K2CdGeSe3S (Cm)

K2CdGeSe3S was built from K2CdGeSe4 (I-42m; itself a constructed crystal) by replacing 25% of the Se by S in an ordered pattern.

HSE06: hybrid DFT (VASP), gave the structure
r2SCAN: meta-GGA DFT (VASP), relaxed for itself
PET-OMat-S: machine-learned potential, relaxed for itself
SCAN: meta-GGA DFT (GPAW), at the HSE06 geometry

Computing times, on virtual CPUs of a shared Intel Xeon server
Method | k-points | One run
HSE06 (VASP) | 3×3×3 | not given
r2SCAN (VASP) | 5×5×5 | not given
SCAN (GPAW) | 5×5×5 | 12 min on 2 CPUs
mTASK (VASP) | 5×5×5 | not given
B3LYP (VASP) | 3×3×3 | not given
PET-OMat-S | n/a | under 1 s on 1 CPU
One run is the wall time to compute the 8-atom cell from scratch, at fixed geometry with those k-points, plus any analysis of its bands, orbitals and charges, which differs between methods. Semilocal runs correct the energies, forces and stresses of HSE06 (VASP) for a coarse k-mesh, and a single run's time leaves them out.

The formation energy's elemental references include the S8 molecule. The HSE06 k-mesh is coarse, which can put its gap about 0.05 eV off.

Property | Method and value
Band gap (eV) | HSE06 gives 3.03, r2SCAN gives 2.31, SCAN gives 2.33
Formation energy (eV/atom) | HSE06 gives −0.913, r2SCAN gives −0.974, PET-OMat-S gives −0.815
Volume per atom (Å³) | HSE06 gives 27.66, r2SCAN gives 27.09, PET-OMat-S gives 28.38
Bulk modulus (GPa) | PET-OMat-S gives 20
Harmonic-mean electron mass (m_e) | HSE06 gives 0.501, r2SCAN gives 0.516, SCAN gives 0.532
Harmonic-mean hole mass (m_e) | HSE06 gives 0.90, SCAN gives 0.93

In HSE06 the gap is indirect.

At 0 K, PET-OMat-S finds no imaginary vibration in a supercell of 64 atoms.

The crystal is monoclinic (Cm). Its primitive cell in extended XYZ format, in Å:
8
Lattice="-4.0397 4.0397 3.4161 4.0311 -4.0311 3.3959 4.0285 4.0198 -3.406" pbc="T T T"
K -0.084 3.984 3.367
K 4.075 0.073 3.356
Ge -0.011 0.011 3.392
S -1.237 1.237 1.985
Se 1.295 1.325 4.883
Se 1.318 -1.318 1.945
Se 2.703 2.725 1.477
Cd 3.995 -3.995 3.426

Ge has 1 S at 2.23 and 3 Se at 2.37 to 2.38 Å.